Relaxed surfaces of Zr2Nb2C3N (R-3m)

Miller indices refer to the conventional cell with roughly a = 3.2 Å, c = 31.7 Å. A slab's termination, or an adsorbate's site, needn't be the most stable one. Unless it was free, the lattice is the bulk crystal's, which may come from another functional.

A (01-18) slab (15 C, 5 N, 10 Nb and 10 Zr atoms), relaxed in r2SCAN:
40
Lattice="3.2289 0 0 0 12.8975 0 0 0 24.2117" pbc="T T F"
C 1.614 1.562 7.478
N 1.614 4.839 7.545
C 1.614 8.128 7.549
C 1.614 11.272 7.533
Zr 0 3.158 7.57
Zr 0 6.544 7.601
Nb 0 12.823 7.698
Nb 0 9.729 7.766
N 0 3.224 9.75
Zr 1.614 1.56 9.817
C 0 6.514 9.816
C 0 9.675 9.825
C 0 12.831 9.784
Zr 1.614 4.9 9.852
Nb 1.614 8.083 9.899
Nb 1.614 11.261 9.858
Nb 0 9.629 12.044
N 1.614 1.599 12.106
C 1.614 4.884 12.106
C 1.614 8.047 12.106
C 1.614 11.21 12.106
Zr 0 12.84 12.051
Zr 0 3.255 12.161
Nb 0 6.465 12.168
Nb 1.614 8.011 14.312
Zr 1.614 1.637 14.395
C 0 3.263 14.428
Nb 1.614 4.834 14.354
C 0 6.42 14.387
C 0 9.58 14.395
Zr 1.614 11.194 14.36
N 0 12.87 14.462
Nb 0 6.365 16.446
Nb 0 3.271 16.514
Zr 0 0.039 16.642
Zr 0 9.55 16.611
C 1.614 1.635 16.733
C 1.614 4.822 16.678
C 1.614 7.967 16.663
N 1.614 11.255 16.666

A (0 1 -1 11) slab (36 C, 12 N, 24 Nb and 24 Zr atoms), relaxed in r2SCAN:
96
Lattice="6.4578 0 0 1.6145 14.6924 0 0 0 27.017" pbc="T T F"
N 6.458 11.719 7.57
Zr 1.543 13.11 7.815
Zr 4.913 13.11 7.816
C 3.227 14.643 8.006
C 6.458 14.637 8.073
Nb 3.208 1.469 8.514
Nb 6.482 1.462 8.515
C 1.615 2.999 8.516
C 4.843 2.994 8.527
Nb 3.227 4.494 8.915
Nb 6.458 4.486 8.913
C 4.842 6.119 8.935
C 1.616 6.115 8.961
Zr 3.229 7.679 9.281
Zr 6.457 7.66 9.272
N 1.631 9.315 9.509
N 4.828 9.315 9.518
Zr 6.455 10.944 9.503
Zr 3.228 10.948 9.782
C 1.61 12.599 9.988
C 4.846 12.596 9.986
Nb 3.233 14.164 10.348
Nb 6.454 14.134 10.364
C 3.232 1.049 10.53
C 6.455 1.049 10.526
Nb 1.618 2.618 10.822
Nb 4.84 2.595 10.817
C 3.231 4.174 10.973
C 6.456 4.169 10.968
Zr 1.614 5.767 11.267
Zr 4.844 5.76 11.26
N 3.23 7.415 11.433
N 6.456 7.424 11.432
Zr 1.595 9.078 11.793
Zr 4.863 9.077 11.793
C 3.229 10.661 11.979
C 6.457 10.656 11.996
Nb 1.586 12.226 12.263
Nb 4.868 12.227 12.265
C 3.229 13.764 12.523
C 6.458 13.77 12.542
Nb 3.233 0.638 12.709
Nb 6.456 0.636 12.688
C 1.614 2.19 13.012
C 4.843 2.2 13.017
Zr 3.229 3.82 13.214
Zr 6.457 3.816 13.213
N 1.617 5.451 13.509
N 4.841 5.452 13.508
Zr 3.229 7.083 13.803
Zr 6.458 7.087 13.804
C 1.614 8.703 14
C 4.844 8.713 14.005
Nb 3.225 10.265 14.308
Nb 6.459 10.267 14.329
C 1.615 11.826 14.475
C 4.844 11.831 14.494
Nb 3.204 13.368 14.752
Nb 6.486 13.369 14.754
C 3.229 0.242 15.038
C 6.458 0.246 15.021
Zr 1.595 1.826 15.224
Zr 4.863 1.825 15.224
N 3.228 3.488 15.584
N 6.46 3.479 15.585
Zr 1.614 5.143 15.757
Zr 4.844 5.136 15.75
C 3.227 6.729 16.044
C 6.46 6.734 16.049
Nb 1.618 8.308 16.2
Nb 4.84 8.285 16.195
C 3.225 9.854 16.487
C 6.461 9.854 16.491
Nb 4.839 11.431 16.669
Nb 1.619 11.461 16.653
C 3.227 13 17.031
C 6.462 12.997 17.029
Zr 4.844 14.648 17.235
N 1.63 1.588 17.499
N 4.827 1.588 17.508
Zr 1.617 14.652 17.514
Zr 3.229 3.224 17.736
Zr 6.459 3.243 17.745
C 1.616 4.784 18.082
C 4.842 4.788 18.056
Nb 3.231 6.408 18.102
Nb 6.458 6.417 18.104
C 1.615 7.909 18.49
C 4.843 7.903 18.501
Nb 3.25 9.434 18.503
Nb 6.434 9.441 18.502
C 1.614 10.958 18.944
C 4.845 10.952 19.011
Zr 3.159 12.485 19.201
Zr 6.53 12.485 19.202
N 1.614 13.876 19.447
